Relaxed structures: Mo(110) on HfO2(101) (tetragonal zirconia structure)

The metal film is strained to fit the substrate, and the learned potential PET-MAD placed it. DFT then relaxed the substrate's upper half and the film's two nearest planes, with the rest of the film rigid.

The substrate's slab alone (18 Hf and 36 O atoms), relaxed in r2SCAN+rVV10:
54
Lattice="-6.2853 3.5686 0 -6.2853 -7.1372 0 0 0 27.0572" pbc="T T F"
O -7.322 -5.54 5.5
O -7.322 -1.971 5.5
O -7.322 1.598 5.5
O -10.786 -3.613 5.749
O -4.501 -3.613 5.749
O -4.501 -0.045 5.749
Hf -5.469 -5.418 6.359
Hf -8.534 -3.506 6.448
Hf -5.469 -1.849 6.359
Hf -8.534 0.063 6.448
Hf -2.248 0.063 6.448
Hf -5.469 1.719 6.359
O -9.366 -5.347 7.045
O -9.366 -1.779 7.045
O -3.081 -1.779 7.045
O -6.664 -3.693 7.266
O -6.664 -0.125 7.266
O -0.379 -0.125 7.266
O -5.237 -5.47 8.417
O -5.237 -1.901 8.417
O -5.237 1.667 8.417
O -8.788 -3.569 8.719
O -8.788 0 8.719
O -2.503 0 8.719
Hf -6.492 -3.569 9.303
Hf -9.635 -1.784 9.303
Hf -3.35 -1.784 9.303
Hf -6.492 0 9.303
Hf -0.207 0 9.303
Hf -3.349 1.784 9.303
O -7.378 -5.361 9.904
O -7.378 -1.791 9.903
O -7.378 1.777 9.905
O -10.896 -3.677 10.181
O -4.608 -3.676 10.186
O -4.61 -0.109 10.182
O -9.486 -1.901 11.345
O -3.199 -1.884 11.348
O -3.204 1.676 11.34
O -6.757 -3.576 11.561
O -6.756 -0.006 11.555
O -0.466 -0.009 11.558
Hf -7.607 1.819 12.149
Hf -7.619 -5.324 12.16
Hf -10.675 -3.626 12.245
Hf -4.393 -3.627 12.246
Hf -7.608 -1.747 12.151
Hf -4.385 -0.057 12.244
O -5.35 -5.395 12.866
O -5.351 -1.824 12.862
O -5.352 1.737 12.862
O -8.808 -3.727 13.092
O -8.802 -0.147 13.081
O -2.504 -0.126 13.081

The substrate's slab alone (18 Hf and 36 O atoms), relaxed in r2SCAN+rVV10:
54
Lattice="-6.2853 3.5686 0 -6.2853 -7.1372 0 0 0 27.0572" pbc="T T F"
O -7.322 -5.54 5.5
O -7.322 -1.971 5.5
O -7.322 1.598 5.5
O -10.786 -3.613 5.749
O -4.501 -3.613 5.749
O -4.501 -0.045 5.749
Hf -5.469 -5.418 6.359
Hf -8.534 -3.506 6.448
Hf -5.469 -1.849 6.359
Hf -8.534 0.063 6.448
Hf -2.248 0.063 6.448
Hf -5.469 1.719 6.359
O -9.366 -5.347 7.045
O -9.366 -1.779 7.045
O -3.081 -1.779 7.045
O -6.664 -3.693 7.266
O -6.664 -0.125 7.266
O -0.379 -0.125 7.266
O -5.237 -5.47 8.417
O -5.237 -1.901 8.417
O -5.237 1.667 8.417
O -8.788 -3.569 8.719
O -8.788 0 8.719
O -2.503 0 8.719
Hf -6.492 -3.569 9.303
Hf -9.635 -1.784 9.303
Hf -3.35 -1.784 9.303
Hf -6.492 0 9.303
Hf -0.207 0 9.303
Hf -3.349 1.784 9.303
O -7.376 -5.357 9.901
O -7.376 -1.789 9.901
O -7.376 1.78 9.901
O -10.897 -3.685 10.186
O -4.611 -3.685 10.186
O -4.611 -0.117 10.186
O -9.482 -1.906 11.343
O -3.196 -1.906 11.343
O -3.196 1.662 11.343
O -6.76 -3.57 11.559
O -6.76 -0.001 11.559
O -0.474 -0.001 11.559
Hf -7.607 -5.303 12.152
Hf -10.673 -3.631 12.246
Hf -4.387 -3.631 12.246
Hf -7.607 -1.734 12.152
Hf -4.387 -0.062 12.246
Hf -7.607 1.835 12.152
O -5.352 -5.398 12.861
O -5.352 -1.83 12.861
O -5.352 1.739 12.861
O -8.81 -3.742 13.096
O -8.81 -0.173 13.096
O -2.524 -0.173 13.096

The strained film alone (36 Mo atoms), relaxed in r2SCAN+rVV10:
36
Lattice="-6.2853 3.5686 0 -6.2853 -7.1372 0 0 0 27.0572" pbc="T T F"
Mo -5.601 -5.92 15.411
Mo -8.394 -5.523 15.411
Mo -3.506 -3.541 15.411
Mo -6.299 -3.144 15.411
Mo -9.092 -2.748 15.411
Mo -1.41 -1.162 15.411
Mo -4.204 -0.765 15.411
Mo -6.997 -0.369 15.411
Mo -4.902 2.01 15.411
Mo -4.553 -4.73 17.437
Mo -7.347 -4.333 17.437
Mo -10.14 -3.937 17.437
Mo -2.458 -2.351 17.437
Mo -5.252 -1.954 17.437
Mo -8.045 -1.558 17.437
Mo -0.363 0.028 17.437
Mo -3.157 0.425 17.437
Mo -5.95 0.821 17.437
Mo -5.599 -5.919 19.618
Mo -8.393 -5.523 19.618
Mo -3.504 -3.54 19.618
Mo -6.298 -3.144 19.618
Mo -9.091 -2.747 19.618
Mo -1.409 -1.161 19.618
Mo -4.202 -0.765 19.618
Mo -6.996 -0.368 19.618
Mo -4.901 2.011 19.618
Mo -4.552 -4.73 21.841
Mo -7.345 -4.333 21.841
Mo -10.139 -3.937 21.841
Mo -2.457 -2.351 21.841
Mo -5.25 -1.954 21.841
Mo -8.043 -1.558 21.841
Mo -0.361 0.028 21.841
Mo -3.155 0.425 21.841
Mo -5.948 0.821 21.841
